Relaxed structures from a DFT study of the aqueous cleavage of the Si-N bond of Si(NHSiH3)3-NH2 (a cluster model of silicon nitride) by HF with acetic acid; 3 further explicit waters, its parts already together

They can include metastable forms and fragments. Learned potentials proposed many of the starting structures.

The reactants' complex (2 C, 1 F, 25 H, 4 N, 5 O and 4 Si atoms, singlet), relaxed in B3LYP-D4 in a continuum of water:
41
pbc="F F F"
Si -0.037 1.393 3.464
N -0.41 0.974 1.828
Si -0.405 -0.56 1.108
N 1.133 -0.983 0.509
Si 2.567 -0.01 0.587
N -0.997 -1.826 2.076
Si -0.158 -3.277 2.529
N -1.503 -0.4 -0.337
F -1.455 2.878 0.016
C 1.8 2.218 -3.234
C 0.609 2.05 -2.335
O 0.322 3.08 -1.592
O -0.036 0.991 -2.293
O -3.64 1.452 0.241
O -1.036 -2.94 -1.63
O 0.928 -1.507 -2.925
H 0.605 0.224 4.11
H 0.892 2.551 3.504
H -1.248 1.762 4.244
H -0.727 1.75 1.219
H 1.21 -1.829 -0.058
H 3.678 -0.814 0.024
H 2.451 1.254 -0.181
H 2.883 0.352 1.992
H -1.936 -1.721 2.465
H 0.272 -4.046 1.332
H 1.053 -2.996 3.34
H -1.097 -4.1 3.327
H -2.436 0.002 -0.119
H -1.07 0.227 -1.048
H -0.489 2.933 -0.91
H 2.702 1.992 -2.64
H 1.751 1.516 -4.075
H 1.882 3.253 -3.592
H -1.608 -1.326 -0.796
H -4.252 1.647 -0.484
H -2.878 2.077 0.116
H -0.294 -2.506 -2.119
H -0.606 -3.531 -0.993
H 0.631 -0.577 -2.786
H 0.951 -1.626 -3.886

The products' complex (2 C, 1 F, 25 H, 4 N, 5 O and 4 Si atoms, singlet), relaxed in B3LYP-D4 in a continuum of water:
41
pbc="F F F"
Si -3.105 -1.219 -0.369
N -1.649 -0.473 0.184
Si -0.605 -0.912 1.45
N 0.973 -0.308 1.288
Si 1.783 0.814 2.326
N -1.283 -0.461 2.95
Si -2.612 0.628 3.183
N 0.135 -0.882 -2.984
F -0.505 -2.55 1.422
C -0.216 3.215 -0.125
C 0.331 2.226 -1.137
O -0.505 1.436 -1.679
O 1.567 2.234 -1.397
O 0.622 -3.131 -1.26
O 2.805 -1.564 -0.755
O 2.77 0.285 -2.747
H -3.537 -2.212 0.644
H -2.916 -1.917 -1.67
H -4.182 -0.214 -0.56
H -1.287 0.274 -0.43
H 1.566 -0.714 0.552
H 2.155 0.224 3.642
H 0.939 2 2.605
H 3.029 1.243 1.645
H -0.85 -0.823 3.801
H -3.882 0.091 2.628
H -2.368 1.942 2.537
H -2.774 0.824 4.644
H 1.087 -0.744 -3.352
H 0.145 -1.698 -2.336
H 3.603 0.637 -3.092
H -0.785 2.673 0.646
H -0.919 3.896 -0.63
H 0.582 3.801 0.349
H -0.518 -1.055 -3.753
H -0.125 0.007 -2.473
H 0.139 -3.191 -0.42
H 1.471 -2.685 -1.027
H 3.703 -1.841 -0.52
H 2.314 1.051 -2.287
H 2.902 -0.909 -1.493

An intermediate (2 C, 1 F, 25 H, 4 N, 5 O and 4 Si atoms, singlet), relaxed in B3LYP-D4 in a continuum of water:
41
pbc="F F F"
Si -0.781 -3.309 -0.64
N -0.769 -1.939 0.42
Si -1.392 -0.372 0.082
N -2.933 0.289 0.461
Si -4.392 0.133 -0.464
N -0.232 0.775 -0.814
Si -0.524 1.125 -2.565
N -0.638 0.308 1.764
F -1.973 -0.919 -1.45
C 2.875 -2.452 0.623
C 2.406 -1.018 0.492
O 2.232 -0.537 -0.668
O 2.213 -0.356 1.558
O 2.412 2.329 1.575
O 3.229 2.036 -1.125
O -0.034 3.155 0.746
H -0.053 -3.061 -1.91
H -2.149 -3.771 -0.983
H -0.092 -4.41 0.081
H -0.304 -2.101 1.311
H -3.049 0.77 1.351
H -4.321 0.807 -1.784
H -4.778 -1.282 -0.697
H -5.467 0.781 0.331
H -0.166 1.687 -0.304
H -0.18 -0.072 -3.352
H -1.921 1.559 -2.738
H 0.398 2.235 -2.893
H -0.775 1.317 1.891
H -1.063 -0.15 2.577
H 0.737 0.364 -0.735
H 3.945 -2.447 0.891
H 2.75 -3.005 -0.317
H 2.334 -2.958 1.435
H 0.381 0.135 1.82
H 2.341 1.334 1.589
H 2.84 2.582 2.406
H 3.087 2.381 -0.222
H 2.886 1.118 -1.045
H 0.878 2.98 1.091
H 0.04 3.958 0.21

An intermediate (2 C, 1 F, 25 H, 4 N, 5 O and 4 Si atoms, singlet), relaxed in B3LYP-D4 in a continuum of water:
41
pbc="F F F"
Si -0.957 -3.128 -1.335
N -0.823 -2.013 -0.023
Si -1.015 -0.293 -0.112
N -2.527 0.505 0.271
Si -3.934 0.458 -0.751
N 0.362 0.685 -0.635
Si 0.445 1.457 -2.198
N -0.414 -0.113 1.757
F -1.523 -0.438 -1.775
C 3.841 -2.617 0.489
C 2.867 -1.478 0.5
O 2.381 -1.176 -0.687
O 2.529 -0.881 1.525
O 2.529 1.957 1.541
O -1.849 3.337 0.36
O 0 2.799 2.386
H -2.329 -3.226 -1.896
H -0.593 -4.468 -0.8
H -0.037 -2.829 -2.463
H -0.515 -2.427 0.854
H -2.755 0.604 1.261
H -3.77 1.303 -1.958
H -4.32 -0.908 -1.187
H -5.058 1.012 0.049
H 0.785 1.268 0.089
H 0.708 0.473 -3.273
H -0.766 2.241 -2.548
H 1.593 2.4 -2.138
H -0.406 0.867 2.087
H -0.993 -0.647 2.412
H 1.653 -0.465 -0.635
H 4.572 -2.484 -0.323
H 3.286 -3.547 0.285
H 4.349 -2.7 1.457
H 0.552 -0.455 1.857
H 2.527 0.977 1.514
H 2.908 2.231 0.692
H -2.075 2.387 0.219
H -1.561 3.66 -0.506
H 0.889 2.603 2.018
H -0.556 3.071 1.622
